Relaxed point defects in TmCuW2O8 (P2/c)

Each is one defect in a periodic cell, named by the atoms that it adds and removes. Nearby atoms may have rearranged, and its site needn't be the most stable one. Unless it was free, the lattice is the bulk crystal's, which may come from another functional.

One interstitial Cl atom (ClCu8O64Tm8W16, charge -1), loosely relaxed in HSE06:
97
Lattice="0.5577 5.8457 9.8354 -0.5577 5.8457 -9.8354 -9.9564 5.8457 0.0703" pbc="T T T"
O -5.313 9.087 -8.55
Tm -1.563 6.921 -7.388
Cu -9.01 10.408 -7.371
O -0.761 5.021 -6.373
O -5.877 10.931 -6.102
O -3.299 6.722 -6.046
O -8.014 9.234 -5.94
O -3.064 9.327 -5.921
O -8.332 12.545 -5.923
O -5.61 8.12 -5.766
O -0.708 8.064 -5.666
W -1.486 3.879 -5.205
W -6.573 9.792 -4.905
W -4.002 7.739 -4.762
W -8.988 13.592 -4.635
O -2.306 5.062 -4.197
O -9.912 9.365 -3.969
O -4.956 9.398 -3.897
O -7.471 8.196 -3.763
O -2.559 8.301 -3.713
O -7.304 10.829 -3.666
O -4.633 6.549 -3.595
O -9.665 12.424 -3.463
Tm -3.604 4.773 -2.472
Cu -6.259 7.061 -2.467
Cu -1.387 7.095 -2.398
Tm -3.903 10.533 -2.395
Cu -6.412 12.867 -2.346
Tm -9.125 10.597 -2.242
O -1.44 4.704 -1.872
O -7.91 6.506 -1.338
O -3.097 6.652 -1.3
O -3.031 12.344 -1.277
O -0.511 10.897 -1.165
O -8.048 12.432 -1.173
O -5.4 4.877 -1.056
O -0.25 8.237 -1.062
O -5.189 8.318 -1.096
O -0.15 2.431 -0.975
O -5.557 10.936 -1.044
O -7.748 9.328 -0.892
O -2.8 9.432 -0.913
O -5.309 13.884 -0.895
O -3.078 3.45 -0.843
O -7.765 15.212 -0.833
O -9.766 10.796 -0.208
W -1.306 3.99 -0.097
W -8.562 7.606 -0.11
W -3.723 7.778 -0.076
W -3.709 13.458 -0.06
W -8.722 13.565 0.026
W -1.177 9.828 0.105
W -6.14 3.86 0.189
W -6.199 9.802 0.168
O -2.063 2.26 0.906
O -2.096 8.151 0.94
O -7.011 8.022 0.967
O -9.275 6.486 1.078
O -4.687 9.281 1.129
O -7.141 13.949 1.077
O -9.635 15.191 1.129
O -1.987 5.067 1.188
O -4.349 6.658 1.172
O -1.841 10.981 1.295
O -4.257 12.339 1.251
O -6.791 5.07 1.355
O -6.831 10.956 1.364
O -9.379 12.601 1.382
Cl -9.561 9.121 1.781
Cu -3.532 10.465 2.444
Cu -3.601 4.489 2.465
Tm -1.278 6.88 2.497
Tm -5.964 12.822 2.493
Tm -6.038 6.849 2.555
Cu -8.486 10.934 2.691
O -0.384 5.146 3.732
O -2.39 9.066 3.674
O -5.211 10.942 3.662
O -2.89 6.51 3.909
O -0.027 7.999 3.92
O -7.681 12.432 3.87
O -7.429 9.311 3.975
O -5.056 8.099 4.06
W -5.893 9.81 4.849
W -1.007 3.954 4.89
W -3.456 7.689 5.137
W -8.408 13.532 5.1
O -4.284 9.393 5.909
O -1.928 8.237 6.017
O -9.326 9.431 5.982
O -6.512 10.922 6.107
O -1.631 5.067 6.153
O -6.959 8.293 6.194
O -4.153 6.574 6.339
O -9.056 12.379 6.3
Cu -0.856 6.877 7.255
Tm -8.175 10.511 7.437

One interstitial Cl atom (ClCu8O64Tm8W16, atomic moments summing to 1 μB), loosely relaxed in HSE06:
97
Lattice="0.5577 5.8457 9.8354 -0.5577 5.8457 -9.8354 -9.9564 5.8457 0.0703" pbc="T T T"
O -5.318 9.078 -8.538
Tm -1.564 6.902 -7.384
Cu -9.011 10.388 -7.366
O -0.76 5.006 -6.372
O -5.875 10.926 -6.103
O -3.29 6.732 -6.036
O -7.991 9.189 -5.965
O -3.039 9.354 -5.931
O -8.333 12.538 -5.919
O -5.586 8.122 -5.764
O -0.708 8.067 -5.669
W -1.49 3.864 -5.21
W -6.561 9.778 -4.917
W -3.984 7.747 -4.749
W -8.988 13.586 -4.633
O -2.297 5.047 -4.199
O -9.898 9.329 -3.981
O -4.948 9.402 -3.895
O -7.465 8.145 -3.801
O -2.527 8.32 -3.729
O -7.315 10.789 -3.673
O -4.624 6.562 -3.587
O -9.672 12.421 -3.464
Tm -3.608 4.779 -2.469
Cu -6.249 7.072 -2.461
Cu -1.387 7.107 -2.397
Tm -3.924 10.561 -2.383
Tm -9.129 10.6 -2.25
Cu -6.418 12.88 -2.338
O -1.442 4.715 -1.873
O -7.91 6.493 -1.357
O -3.11 6.675 -1.304
O -3.027 12.354 -1.278
O -0.51 10.912 -1.177
O -8.057 12.433 -1.173
O -0.248 8.251 -1.07
O -5.212 8.356 -1.077
O -0.144 2.438 -0.974
O -5.402 4.876 -1.047
O -5.578 10.959 -0.979
O -7.737 9.329 -0.894
O -2.807 9.452 -0.92
O -5.301 13.88 -0.887
O -3.083 3.454 -0.84
O -7.761 15.203 -0.831
O -9.764 10.782 -0.213
W -1.312 3.995 -0.105
W -8.55 7.6 -0.135
W -3.73 7.8 -0.083
W -3.702 13.465 -0.054
W -8.734 13.564 0.027
W -1.177 9.842 0.094
W -6.142 3.856 0.193
W -6.224 9.813 0.208
O -2.043 2.27 0.909
O -2.106 8.172 0.932
O -7.003 8.013 0.954
O -9.274 6.514 1.077
O -4.707 9.314 1.141
O -7.148 13.936 1.073
O -9.639 15.197 1.12
O -1.975 5.071 1.192
O -4.343 6.685 1.174
O -1.841 10.987 1.291
O -4.255 12.338 1.253
O -6.797 5.062 1.359
O -9.402 12.598 1.38
O -6.951 10.908 1.456
Cl -9.501 9.132 1.795
Cu -3.592 4.491 2.455
Tm -1.309 6.9 2.485
Cu -3.531 10.466 2.455
Tm -5.948 12.848 2.494
Tm -6.042 6.842 2.555
Cu -8.502 10.92 2.753
O -0.259 5.133 3.7
O -2.399 9.061 3.669
O -5.216 10.951 3.669
O -7.731 12.381 3.797
O -2.884 6.496 3.924
O -0.032 7.992 3.904
O -7.432 9.314 3.98
O -5.058 8.097 4.061
W -0.992 3.961 4.877
W -5.884 9.815 4.855
W -3.464 7.683 5.137
W -8.411 13.526 5.082
O -4.283 9.396 5.908
O -1.93 8.226 6.01
O -9.337 9.427 5.984
O -1.635 5.073 6.121
O -6.514 10.927 6.102
O -6.963 8.298 6.195
O -4.169 6.578 6.345
O -9.063 12.371 6.266
Cu -0.85 6.869 7.251
Tm -8.169 10.491 7.442

One interstitial Cl atom (ClCu8O64Tm8W16, charge +1), loosely relaxed in HSE06:
97
Lattice="0.5577 5.8457 9.8354 -0.5577 5.8457 -9.8354 -9.9564 5.8457 0.0703" pbc="T T T"
O -5.218 9.058 -8.686
Tm -1.718 6.965 -7.289
Cu -9.42 9.969 -7.06
O -0.909 5.188 -6.174
O -5.78 11.02 -6.125
O -3.406 6.64 -5.982
O -3.003 9.259 -6.036
O -0.592 8.164 -5.867
O -7.988 9.325 -5.918
O -8.216 12.564 -5.88
O -5.604 8.177 -5.793
W -1.55 3.975 -5.017
W -6.49 9.861 -4.98
W -4.01 7.768 -4.729
W -8.965 13.653 -4.704
O -9.886 9.426 -3.928
O -4.904 9.439 -3.916
O -2.154 5.099 -3.768
O -2.51 8.313 -3.79
O -7.492 8.294 -3.738
O -7.154 10.947 -3.72
O -4.68 6.617 -3.546
O -9.657 12.488 -3.542
Tm -3.849 4.77 -2.47
Cu -1.406 7.112 -2.482
Tm -3.832 10.619 -2.452
Cu -6.368 12.819 -2.493
Cu -6.371 7.12 -2.44
Tm -8.912 10.657 -2.44
O -0.255 2.579 -1.264
O -3.094 6.583 -1.33
O -8.085 6.713 -1.326
O -8.022 12.424 -1.294
O -2.954 12.419 -1.32
O -5.595 4.921 -1.131
O -0.66 5.171 -1.148
O -0.285 8.173 -1.069
O -5.274 8.275 -1.074
O -5.492 10.922 -1.056
O -5.221 13.961 -1.06
O -0.466 10.799 -1.034
O -2.873 3.561 -0.923
O -2.842 9.412 -0.921
O -7.799 9.525 -0.936
O -7.831 15.204 -0.832
W -8.744 7.94 -0.216
W -3.787 7.7 -0.128
W -8.755 13.47 -0.054
W -3.627 13.499 -0.066
W -6.107 3.667 0.018
W -1.286 4.061 0.097
W -1.265 9.729 0.141
W -6.178 9.835 0.184
O -2.069 2.28 0.921
O -2.23 8.081 0.953
O -7.167 8.211 0.96
O -7.141 13.861 0.994
O -4.456 6.572 1.072
O -9.564 6.822 1.054
O -9.706 9.402 1.055
O -9.355 12.289 1.146
O -4.26 12.344 1.131
O -4.726 9.231 1.157
O -1.982 5.148 1.316
Cl -8.086 5.619 1.286
O -1.846 10.911 1.339
O -9.835 14.845 1.276
O -6.827 10.988 1.37
O -6.513 4.809 1.47
Tm -1.057 6.993 2.421
Cu -3.642 4.579 2.462
Tm -6.049 6.986 2.487
Cu -3.572 10.442 2.454
Cu -8.55 10.525 2.473
Tm -5.979 12.802 2.504
O -0.294 5.142 3.568
O -5.241 10.977 3.632
O -2.767 6.701 3.799
O -2.477 9.322 3.834
O -7.456 9.362 3.891
O -7.712 12.546 3.853
O -0.062 8.133 3.991
O -5.062 8.159 4.015
W -0.966 4.005 4.757
W -5.948 9.866 4.834
W -3.451 7.762 5.052
W -8.403 13.583 5.129
O -4.359 9.436 5.892
O -9.352 9.479 5.931
O -1.638 5.115 5.981
O -1.964 8.319 6.036
O -6.959 8.399 6.148
O -6.565 11.012 6.062
O -4.1 6.6 6.242
O -9.095 12.416 6.291
Cu -0.815 7.105 7.305
Tm -8.227 10.593 7.413

One interstitial B atom (BCu8O64Tm8W16, charge +3), loosely relaxed in r2SCAN:
97
Lattice="0.5577 5.8457 9.8354 -0.5577 5.8457 -9.8354 -9.9564 5.8457 0.0703" pbc="T T T"
B -8.696 11.786 -7.698
Tm -1.744 6.947 -7.385
Cu -9.46 9.825 -7.045
O -8.358 12.376 -6.441
O -5.756 11.006 -6.252
O -0.887 5.161 -6.177
O -3.02 9.269 -6.069
O -3.39 6.571 -6.023
O -0.597 8.103 -5.975
O -7.959 9.264 -5.97
O -5.588 8.131 -5.86
W -6.422 9.836 -5.073
W -1.526 4.005 -4.946
W -8.937 13.579 -4.891
W -4.005 7.699 -4.761
O -4.847 9.428 -3.975
O -2.435 8.169 -3.877
O -9.845 9.437 -3.86
O -7.089 10.936 -3.824
O -2.158 5.123 -3.696
O -7.446 8.226 -3.717
O -9.607 12.404 -3.702
O -4.743 6.602 -3.547
Cu -1.268 7.047 -2.568
Tm -3.893 10.664 -2.451
Tm -3.898 4.801 -2.395
Cu -6.4 6.996 -2.371
Tm -8.741 10.684 -2.438
Cu -6.327 13.063 -2.43
O -2.931 6.622 -1.388
O -8.064 6.585 -1.259
O -7.95 12.529 -1.329
O -3.121 12.509 -1.303
O -0.234 8.346 -1.214
O -0.472 5.003 -1.083
O -0.682 11.023 -1.077
O -0.334 2.289 -1.048
O -5.619 5.216 -1.044
O -5.243 8.189 -1.027
O -5.554 10.842 -1.016
O -2.847 3.632 -0.898
O -7.848 9.369 -0.88
O -2.882 9.439 -0.932
O -7.822 15.364 -0.904
W -3.672 7.703 -0.176
W -8.711 7.792 -0.113
W -8.71 13.643 -0.132
W -3.8 13.642 -0.096
W -1.237 3.958 0.148
W -1.305 9.852 0.146
W -6.248 4.065 0.176
W -6.204 9.758 0.249
O -2.102 8.128 0.944
O -2.212 2.29 0.967
O -7.114 8.092 1.013
O -7.15 14.09 1.007
O -4.248 6.521 1.074
O -9.36 12.529 1.111
O -4.509 12.547 1.12
O -9.703 15.184 1.119
O -4.766 3.594 1.155
O -9.724 9.156 1.218
O -4.753 9.176 1.277
O -1.886 5.106 1.358
O -7.047 5.322 1.442
O -9.183 6.495 1.368
O -6.954 10.912 1.408
O -2.007 10.944 1.382
Tm -5.747 7.153 2.436
Cu -3.555 4.633 2.456
Tm -1.062 6.924 2.478
Cu -8.571 10.409 2.518
Tm -6.178 12.803 2.529
Cu -3.602 10.507 2.596
O -0.227 5.064 3.562
O -5.274 10.983 3.658
O -7.371 9.19 3.773
O -2.735 6.643 3.891
O -2.469 9.329 3.915
O -7.807 12.448 3.931
O -0.018 8.193 3.953
O -4.942 8.187 4.059
W -0.961 3.908 4.736
W -5.93 9.818 4.855
W -3.375 7.77 5.134
W -8.408 13.569 5.201
O -9.242 9.292 5.831
O -6.868 8.115 5.94
O -4.352 9.461 5.948
O -1.56 4.978 6.051
O -1.88 8.281 6.123
O -6.707 10.84 6.101
O -4.144 6.658 6.331
O -9.18 12.445 6.367
Tm -8.45 10.569 7.44
Cu -0.869 7.048 7.456
O -4.754 8.438 8.785

One interstitial B atom (BCu8O64Tm8W16, charge +1), loosely relaxed in r2SCAN:
97
Lattice="0.5577 5.8457 9.8354 -0.5577 5.8457 -9.8354 -9.9564 5.8457 0.0703" pbc="T T T"
O -5.372 9.147 -8.6
Tm -1.654 6.933 -7.429
Cu -9.107 10.516 -7.376
O -0.78 5.077 -6.28
O -5.777 10.942 -6.181
O -3.373 6.56 -6.076
O -2.993 9.261 -6.085
O -7.94 9.254 -6.034
O -0.597 8.078 -5.896
O -8.294 12.449 -5.912
O -5.556 8.139 -5.83
W -1.467 3.933 -5.072
W -6.484 9.794 -4.982
W -3.95 7.715 -4.799
W -9.071 13.519 -4.717
O -2.426 8.218 -3.863
O -9.827 9.396 -3.948
O -4.858 9.404 -3.943
O -2.138 5.038 -3.843
O -7.447 8.224 -3.792
O -7.165 10.903 -3.731
O -4.694 6.564 -3.639
O -9.739 12.446 -3.484
Cu -6.425 6.88 -2.555
Tm -3.842 10.643 -2.463
Cu -1.425 7.168 -2.359
Tm -3.678 5.042 -2.287
Tm -8.85 10.525 -2.347
Cu -6.317 12.694 -2.298
O -8.071 6.538 -1.293
O -3.038 6.77 -1.286
O -0.237 8.391 -1.252
O -8.04 12.445 -1.329
O -3.062 12.447 -1.334
O -5.451 8.043 -1.235
O -0.321 2.342 -1.101
O -0.637 5.007 -1.115
O -0.713 10.996 -1.129
O -5.492 5.035 -1.045
O -5.552 10.813 -1.04
O -5.337 14.017 -1.035
O -2.921 3.541 -0.901
O -7.891 9.35 -0.857
O -2.937 9.502 -0.883
O -7.803 15.289 -0.942
W -8.741 7.693 -0.092
W -3.807 13.517 -0.104
W -8.756 13.618 -0.15
W -3.894 7.906 0.009
W -6.017 9.441 0.025
W -1.316 3.912 0.147
W -6.232 3.956 0.16
W -1.278 9.823 0.155
O -2.073 8.151 0.914
O -2.218 2.234 0.967
O -7.102 8.027 1.015
O -7.207 13.97 0.958
O -4.427 12.356 1.136
O -9.442 12.479 1.088
O -9.669 15.172 1.109
O -9.351 6.557 1.184
O -4.41 6.618 1.165
O -9.796 9.165 1.219
O -1.997 5.066 1.348
O -6.892 5.094 1.388
O -4.612 9.265 1.398
O -1.934 10.956 1.383
O -6.85 10.732 1.643
Cu -8.883 10.747 1.984
Tm -1.165 6.968 2.419
Tm -6.039 13.002 2.438
Cu -3.633 4.595 2.463
Cu -3.551 10.556 2.531
Tm -6.023 6.939 2.572
B -6.556 10.256 2.896
O -0.248 5.107 3.503
O -5.467 10.823 3.637
O -7.176 9.302 3.652
O -2.445 9.212 3.825
O -7.678 12.435 3.82
O -2.748 6.505 3.869
O -0.006 8.098 3.896
O -4.956 8.115 4.139
W -0.941 3.975 4.704
W -8.384 13.539 5.05
W -3.328 7.668 5.087
W -5.825 9.68 5.227
O -9.236 9.446 5.804
O -1.587 5.042 5.989
O -1.805 8.167 6.016
O -6.899 8.306 6.008
O -4.205 9.474 6.048
O -4.139 6.622 6.325
O -6.546 10.939 6.276
O -9.104 12.412 6.251
Cu -0.808 7.044 7.4
Tm -8.453 10.598 7.493

One interstitial B atom (BCu8O64Tm8W16, charge -1, atomic moments summing to 1.9 μB), loosely relaxed in r2SCAN:
97
Lattice="0.5577 5.8457 9.8354 -0.5577 5.8457 -9.8354 -9.9564 5.8457 0.0703" pbc="T T T"
O -5.377 9.098 -8.559
Tm -1.644 6.932 -7.302
Cu -9.139 10.3 -7.331
O -0.779 5.091 -6.281
O -5.767 10.892 -6.278
O -3.339 6.626 -5.957
O -8.007 9.287 -6.045
O -3.021 9.313 -5.953
O -8.225 12.569 -5.978
O -5.602 8.108 -5.801
O -0.61 8.159 -5.807
W -1.519 3.96 -5.093
W -6.514 9.8 -5.03
W -3.991 7.759 -4.73
W -8.929 13.645 -4.72
O -9.849 9.413 -3.964
O -4.929 9.442 -3.931
O -2.095 5.111 -3.829
O -7.47 8.26 -3.804
O -7.168 10.938 -3.797
O -2.506 8.318 -3.709
O -4.663 6.614 -3.529
O -9.64 12.474 -3.544
Cu -6.356 7.033 -2.492
Cu -1.354 7.062 -2.488
Tm -3.729 4.77 -2.415
Tm -8.895 10.638 -2.428
Tm -3.865 10.587 -2.433
Cu -6.402 12.867 -2.449
O -0.526 2.336 -1.362
O -3.002 6.624 -1.347
O -8.019 12.417 -1.291
O -3.064 12.38 -1.305
O -5.564 4.986 -1.243
O -0.634 5.053 -1.191
O -5.253 8.213 -1.087
O -0.339 8.22 -1.097
O -0.614 10.917 -1.108
O -5.283 13.97 -1.057
O -7.929 6.524 -0.954
O -5.548 10.871 -1.034
O -7.873 15.202 -0.954
O -3.002 3.528 -0.85
O -2.886 9.432 -0.887
O -7.879 9.444 -0.843
W -3.719 7.706 -0.109
W -3.711 13.509 -0.067
W -8.758 13.572 -0.104
W -6.106 3.781 -0.009
W -1.16 3.801 0.042
W -9.141 8.131 0.047
W -6.218 9.72 0.145
W -1.256 9.817 0.163
B -7.324 6.467 0.277
O -7.084 7.766 0.898
O -2.145 2.195 0.988
O -6.936 5.403 1.028
O -2.147 8.12 0.983
O -7.199 13.987 1.009
O -4.349 6.519 1.09
O -9.676 15.164 1.144
O -9.488 6.716 1.198
O -4.78 9.14 1.222
O -4.369 12.333 1.166
O -9.379 12.472 1.18
O -1.937 5.02 1.355
O -9.613 9.482 1.41
O -6.872 10.854 1.389
O -1.954 10.933 1.387
Cu -3.56 4.533 2.383
Tm -1.197 6.717 2.393
Tm -6.041 12.852 2.443
Cu -3.641 10.53 2.457
Tm -5.873 6.936 2.585
Cu -8.52 10.681 2.6
O -0.247 5.134 3.7
O -5.232 11.006 3.653
O -2.858 6.701 3.849
O -7.764 12.458 3.782
O -0.114 8.081 3.946
O -7.466 9.41 3.936
O -2.523 9.366 3.851
O -5.068 8.21 4.079
W -0.961 3.979 4.87
W -5.942 9.911 4.888
W -3.459 7.795 5.137
W -8.436 13.571 5.05
O -9.314 9.448 6.012
O -4.336 9.485 5.952
O -1.605 5.159 6.11
O -6.894 8.332 6.127
O -1.942 8.302 6.077
O -6.579 11.054 6.133
O -4.171 6.624 6.313
O -9.07 12.433 6.282
Cu -0.888 6.889 7.246
Tm -8.266 10.673 7.503

One interstitial B atom (BCu8O64Tm8W16, atomic moments summing to 1 μB), loosely relaxed in r2SCAN:
97
Lattice="0.5577 5.8457 9.8354 -0.5577 5.8457 -9.8354 -9.9564 5.8457 0.0703" pbc="T T T"
O -5.351 9.146 -8.611
Tm -1.636 6.931 -7.436
Cu -9.105 10.523 -7.369
O -0.786 5.081 -6.28
O -5.784 10.957 -6.188
O -3.364 6.598 -6.088
O -3.005 9.299 -6.075
O -7.965 9.29 -6.007
O -0.631 8.074 -5.875
O -8.33 12.448 -5.948
O -5.569 8.16 -5.83
W -1.475 3.938 -5.068
W -6.49 9.818 -4.976
W -3.95 7.742 -4.804
W -9.083 13.485 -4.691
O -9.829 9.406 -3.934
O -4.866 9.425 -3.939
O -2.148 5.053 -3.849
O -7.445 8.255 -3.781
O -2.441 8.251 -3.846
O -4.686 6.578 -3.656
O -7.166 10.936 -3.725
O -9.758 12.422 -3.447
Cu -6.428 6.885 -2.559
Tm -3.81 10.642 -2.474
Tm -3.729 4.997 -2.34
Cu -1.438 7.146 -2.348
Tm -8.842 10.531 -2.343
Cu -6.315 12.671 -2.297
O -8.079 6.539 -1.291
O -3.046 6.733 -1.3
O -5.451 8.022 -1.259
O -8.033 12.43 -1.298
O -3.046 12.452 -1.346
O -0.246 8.363 -1.231
O -0.322 2.342 -1.095
O -0.613 5.003 -1.096
O -5.531 10.803 -1.055
O -0.707 10.973 -1.12
O -5.495 5.023 -1.028
O -5.34 14.01 -1.032
O -2.916 3.545 -0.905
O -2.931 9.48 -0.891
O -7.815 15.28 -0.918
O -7.878 9.358 -0.845
W -8.739 7.693 -0.087
W -3.803 13.518 -0.116
W -8.757 13.609 -0.126
W -3.908 7.885 -0.016
W -5.995 9.434 0.014
W -6.233 3.944 0.176
W -1.32 3.91 0.151
W -1.283 9.802 0.158
O -2.092 8.12 0.904
O -2.217 2.229 0.965
O -7.098 8.028 1.005
O -7.196 13.95 0.984
O -4.416 12.344 1.112
O -9.449 12.473 1.116
O -9.677 15.156 1.127
O -9.335 6.537 1.183
O -4.427 6.61 1.157
O -9.812 9.132 1.241
O -6.891 5.085 1.404
O -1.998 5.068 1.352
O -4.597 9.266 1.369
O -1.93 10.942 1.385
O -6.845 10.735 1.63
Cu -8.88 10.718 1.932
Tm -1.181 6.976 2.449
Tm -6.005 12.97 2.45
Cu -3.637 4.632 2.459
Cu -3.541 10.56 2.537
Tm -6.041 6.961 2.583
B -6.513 10.276 2.863
O -0.247 5.111 3.499
O -7.164 9.321 3.612
O -5.433 10.847 3.553
O -2.427 9.221 3.805
O -7.663 12.459 3.833
O -2.763 6.546 3.888
O -0.002 8.101 3.906
O -4.956 8.127 4.103
W -0.932 3.979 4.7
W -3.366 7.719 5.11
W -8.379 13.557 5.058
W -5.907 9.686 5.207
O -9.217 9.438 5.797
O -1.552 5.057 5.998
O -6.915 8.216 6.008
O -1.803 8.196 6.015
O -4.192 9.454 6.029
O -4.128 6.611 6.328
O -6.528 10.939 6.324
O -9.095 12.428 6.267
Cu -0.8 7.055 7.389
Tm -8.442 10.595 7.49

One interstitial B atom (BCu8O64Tm8W16, charge +2, atomic moments summing to 0.9 μB), loosely relaxed in r2SCAN:
97
Lattice="0.5577 5.8457 9.8354 -0.5577 5.8457 -9.8354 -9.9564 5.8457 0.0703" pbc="T T T"
B -8.708 11.758 -7.695
Tm -1.735 6.94 -7.387
Cu -9.473 9.86 -7.025
O -8.372 12.368 -6.437
O -0.901 5.168 -6.152
O -5.76 11 -6.247
O -3.015 9.274 -6.063
O -3.38 6.575 -6.027
O -0.597 8.113 -5.988
O -7.956 9.251 -5.965
O -5.582 8.128 -5.858
W -6.423 9.825 -5.069
W -1.524 3.998 -4.924
W -8.938 13.569 -4.909
W -3.994 7.702 -4.761
O -4.842 9.423 -3.969
O -2.433 8.172 -3.87
O -9.839 9.427 -3.851
O -7.088 10.921 -3.813
O -2.164 5.11 -3.675
O -7.437 8.204 -3.718
O -9.605 12.396 -3.687
O -4.731 6.596 -3.557
Cu -1.266 7.038 -2.568
Tm -3.897 10.671 -2.452
Tm -3.929 4.787 -2.382
Cu -6.404 6.975 -2.378
Tm -8.752 10.713 -2.436
Cu -6.332 13.06 -2.443
O -2.937 6.62 -1.391
O -8.073 6.581 -1.259
O -7.941 12.532 -1.317
O -3.118 12.51 -1.3
O -0.233 8.348 -1.201
O -0.478 5.008 -1.081
O -5.635 5.247 -1.084
O -0.669 11.019 -1.078
O -0.34 2.294 -1.042
O -5.246 8.197 -1.037
O -5.552 10.849 -1.021
O -2.843 3.634 -0.894
O -7.843 9.378 -0.889
O -2.884 9.44 -0.939
O -7.83 15.362 -0.894
W -3.681 7.702 -0.184
W -8.71 7.795 -0.117
W -8.702 13.648 -0.116
W -3.8 13.65 -0.093
W -1.301 9.845 0.14
W -1.237 3.966 0.156
W -6.226 4.068 0.17
W -6.204 9.763 0.244
O -2.113 8.128 0.938
O -2.206 2.292 0.974
O -7.111 8.103 1.011
O -7.168 14.087 1.028
O -4.254 6.523 1.069
O -9.365 12.52 1.116
O -4.506 12.542 1.12
O -9.725 15.17 1.14
O -4.757 3.57 1.172
O -9.718 9.179 1.217
O -4.75 9.182 1.266
O -1.888 5.116 1.365
O -7.049 5.321 1.444
O -9.175 6.519 1.366
O -6.947 10.922 1.403
O -2.005 10.944 1.377
Tm -5.763 7.129 2.427
Cu -3.552 4.637 2.466
Tm -1.064 6.942 2.474
Cu -8.577 10.43 2.508
Tm -6.173 12.815 2.523
Cu -3.594 10.505 2.593
O -0.231 5.082 3.568
O -5.268 10.981 3.651
O -7.381 9.218 3.769
O -2.74 6.642 3.878
O -2.459 9.32 3.911
O -7.796 12.438 3.931
O -4.946 8.184 4.039
O -0.01 8.183 3.959
W -0.954 3.917 4.742
W -5.938 9.814 4.844
W -3.379 7.77 5.123
W -8.402 13.557 5.2
O -9.258 9.298 5.836
O -6.863 8.119 5.927
O -4.347 9.451 5.934
O -1.569 4.987 6.052
O -1.881 8.269 6.12
O -6.694 10.84 6.102
O -4.146 6.655 6.322
O -9.179 12.434 6.368
Tm -8.435 10.55 7.439
Cu -0.866 7.039 7.457
O -4.73 8.443 8.766

One interstitial B atom (BCu8O64Tm8W16, charge +3), loosely relaxed in HSE06:
97
Lattice="0.5577 5.8457 9.8354 -0.5577 5.8457 -9.8354 -9.9564 5.8457 0.0703" pbc="T T T"
B -8.7 11.812 -7.703
Tm -1.747 6.954 -7.388
Cu -9.434 9.833 -7.062
O -8.368 12.375 -6.454
O -0.894 5.164 -6.173
O -5.788 11.026 -6.22
O -3.001 9.256 -6.064
O -3.39 6.595 -6.027
O -0.586 8.115 -5.987
O -7.942 9.261 -5.967
O -5.582 8.139 -5.847
W -6.42 9.836 -5.069
W -1.522 4.01 -4.956
W -8.934 13.58 -4.902
W -3.999 7.704 -4.762
O -4.839 9.424 -3.983
O -2.44 8.173 -3.895
O -9.856 9.432 -3.865
O -7.078 10.909 -3.809
O -9.562 12.366 -3.768
O -2.166 5.105 -3.708
O -7.465 8.248 -3.732
O -4.712 6.592 -3.57
Cu -1.264 7.082 -2.554
Tm -3.89 10.66 -2.451
Tm -3.901 4.807 -2.394
Cu -6.397 7.048 -2.384
Tm -8.738 10.671 -2.442
Cu -6.323 13.077 -2.415
O -2.97 6.61 -1.355
O -8.001 12.509 -1.311
O -3.169 12.503 -1.277
O -8.096 6.569 -1.222
O -0.22 8.373 -1.203
O -0.472 4.961 -1.086
O -0.687 11.003 -1.084
O -0.33 2.278 -1.025
O -5.609 5.208 -0.998
O -5.232 8.196 -1.005
O -5.557 10.815 -1.021
O -2.855 3.632 -0.886
O -7.848 9.357 -0.875
O -2.876 9.434 -0.923
O -7.809 15.356 -0.901
W -3.674 7.708 -0.163
W -8.713 7.798 -0.111
W -8.714 13.645 -0.131
W -3.81 13.65 -0.088
W -1.248 3.952 0.149
W -1.297 9.852 0.141
W -6.255 4.068 0.193
W -6.201 9.757 0.252
O -2.102 8.142 0.942
O -2.225 2.297 0.964
O -7.121 8.104 1.015
O -7.162 14.087 0.999
O -4.247 6.552 1.09
O -9.378 12.554 1.103
O -4.517 12.575 1.127
O -9.702 15.19 1.102
O -4.798 3.589 1.169
O -9.743 9.127 1.207
O -1.848 5.123 1.336
O -4.763 9.177 1.266
O -1.968 10.967 1.348
O -9.178 6.501 1.369
O -6.919 10.933 1.378
O -7.074 5.31 1.455
Tm -5.758 7.157 2.446
Cu -3.551 4.615 2.473
Tm -1.063 6.936 2.482
Cu -8.572 10.383 2.514
Tm -6.183 12.82 2.54
Cu -3.602 10.481 2.585
O -0.256 5.084 3.591
O -5.311 10.999 3.684
O -7.337 9.149 3.762
O -2.724 6.657 3.896
O -2.454 9.319 3.92
O -7.81 12.471 3.932
O -0.018 8.197 3.966
O -4.923 8.19 4.057
W -0.959 3.903 4.731
W -5.918 9.803 4.849
W -3.367 7.766 5.13
W -8.414 13.576 5.197
O -9.233 9.278 5.818
O -6.866 8.093 5.903
O -4.349 9.453 5.938
O -1.556 4.946 6.05
O -1.888 8.303 6.101
O -6.715 10.781 6.096
O -4.103 6.641 6.31
O -9.142 12.431 6.346
Cu -0.882 7.073 7.432
Tm -8.455 10.563 7.443
O -4.756 8.46 8.816
